Relaxed structures: ScTaB4

In ScTaB4, every Ta atom was replaced by Ti, V or Hf. Each began in the structure of ScTaB4, and the atoms and the lattice relaxed within its symmetry.

ScTaB4 (Immm), relaxed in PBEsol:
{"group": "Immm", "cell": {"a": 3.084, "b": 5.341, "c": 6.709}, "sites": [["B", "8l", 0, 0.3342, 0.2512], ["Sc", "2a", 0, 0, 0], ["Ta", "2c", 0, 0, 0.5]]}

ScTaB4 (Immm), relaxed in r2SCAN+SOC:
{"group": "Immm", "cell": {"a": 3.092, "b": 5.354, "c": 6.78}, "sites": [["B", "8l", 0, 0.3343, 0.2513], ["Sc", "2a", 0, 0, 0], ["Ta", "2c", 0, 0, 0.5]]}

ScTaB4 (Immm), relaxed in HISS:
{"group": "Immm", "cell": {"a": 3.077, "b": 5.328, "c": 6.737}, "sites": [["B", "8l", 0, 0.3344, 0.2517], ["Sc", "2a", 0, 0, 0], ["Ta", "2c", 0, 0, 0.5]]}

ScTaB4 (Immm), relaxed in HSE06:
{"group": "Immm", "cell": {"a": 3.088, "b": 5.346, "c": 6.753}, "sites": [["B", "8l", 0, 0.3344, 0.2515], ["Sc", "2a", 0, 0, 0], ["Ta", "2c", 0, 0, 0.5]]}

ScTiB4 (Immm), relaxed in r2SCAN:
{"group": "Immm", "cell": {"a": 3.078, "b": 5.337, "c": 6.751}, "sites": [["B", "8l", 0, 0.3337, 0.2489], ["Sc", "2a", 0, 0, 0], ["Ti", "2c", 0, 0, 0.5]]}

ScTiB4 (Immm), relaxed in PBEsol:
{"group": "Immm", "cell": {"a": 3.066, "b": 5.318, "c": 6.663}, "sites": [["B", "8l", 0, 0.3337, 0.2486], ["Sc", "2a", 0, 0, 0], ["Ti", "2c", 0, 0, 0.5]]}

ScTiB4 (Immm), relaxed in r2SCAN+SOC:
{"group": "Immm", "cell": {"a": 3.078, "b": 5.337, "c": 6.751}, "sites": [["B", "8l", 0, 0.3337, 0.2489], ["Sc", "2a", 0, 0, 0], ["Ti", "2c", 0, 0, 0.5]]}

ScTiB4 (Immm), relaxed in HSE06:
{"group": "Immm", "cell": {"a": 3.07, "b": 5.323, "c": 6.704}, "sites": [["B", "8l", 0, 0.3336, 0.2491], ["Sc", "2a", 0, 0, 0], ["Ti", "2c", 0, 0, 0.5]]}

ScVB4 (Immm), relaxed in PBEsol:
{"group": "Immm", "cell": {"a": 3.037, "b": 5.252, "c": 6.467}, "sites": [["B", "8l", 0, 0.3349, 0.2482], ["Sc", "2a", 0, 0, 0], ["V", "2c", 0, 0, 0.5]]}

ScVB4 (Immm), relaxed in r2SCAN+SOC:
{"group": "Immm", "cell": {"a": 3.045, "b": 5.267, "c": 6.558}, "sites": [["B", "8l", 0, 0.3352, 0.2484], ["Sc", "2a", 0, 0, 0], ["V", "2c", 0, 0, 0.5]]}

ScVB4 (Immm), relaxed in HSE06:
{"group": "Immm", "cell": {"a": 3.035, "b": 5.248, "c": 6.505}, "sites": [["B", "8l", 0, 0.3355, 0.2481], ["Sc", "2a", 0, 0, 0], ["V", "2c", 0, 0, 0.5]]}

ScHfB4 (Immm), relaxed in r2SCAN:
{"group": "Immm", "cell": {"a": 3.137, "b": 5.44, "c": 6.988}, "sites": [["B", "8l", 0, 0.3333, 0.2505], ["Hf", "2c", 0, 0, 0.5], ["Sc", "2a", 0, 0, 0]]}

ScHfB4 (Immm), relaxed in r2SCAN+SOC:
{"group": "Immm", "cell": {"a": 3.136, "b": 5.438, "c": 6.985}, "sites": [["B", "8l", 0, 0.3332, 0.2505], ["Hf", "2c", 0, 0, 0.5], ["Sc", "2a", 0, 0, 0]]}

ScHfB4 (Immm), relaxed in HISS:
{"group": "Immm", "cell": {"a": 3.125, "b": 5.418, "c": 6.955}, "sites": [["B", "8l", 0, 0.3333, 0.2507], ["Hf", "2c", 0, 0, 0.5], ["Sc", "2a", 0, 0, 0]]}

ScHfB4 (Immm), relaxed in HSE06:
{"group": "Immm", "cell": {"a": 3.134, "b": 5.433, "c": 6.97}, "sites": [["B", "8l", 0, 0.3333, 0.2507], ["Hf", "2c", 0, 0, 0.5], ["Sc", "2a", 0, 0, 0]]}

ScVB4 (Immm), held on the lattice of ScTaB4, relaxed in r2SCAN:
{"group": "Immm", "cell": {"a": 3.092, "b": 5.355, "c": 6.782}, "sites": [["B", "8l", 0, 0.3352, 0.2489], ["Sc", "2a", 0, 0, 0], ["V", "2c", 0, 0, 0.5]]}

ScVB4 (Immm), held on the lattice of ScTaB4, relaxed in PBEsol:
{"group": "Immm", "cell": {"a": 3.084, "b": 5.341, "c": 6.709}, "sites": [["B", "8l", 0, 0.335, 0.2486], ["Sc", "2a", 0, 0, 0], ["V", "2c", 0, 0, 0.5]]}

ScVB4 (Immm), held on the lattice of ScTaB4, relaxed in r2SCAN+SOC:
{"group": "Immm", "cell": {"a": 3.092, "b": 5.354, "c": 6.78}, "sites": [["B", "8l", 0, 0.3352, 0.2489], ["Sc", "2a", 0, 0, 0], ["V", "2c", 0, 0, 0.5]]}

ScVB4 (Immm), held on the lattice of ScTaB4, relaxed in HSE06:
{"group": "Immm", "cell": {"a": 3.088, "b": 5.346, "c": 6.753}, "sites": [["B", "8l", 0, 0.3357, 0.2486], ["Sc", "2a", 0, 0, 0], ["V", "2c", 0, 0, 0.5]]}
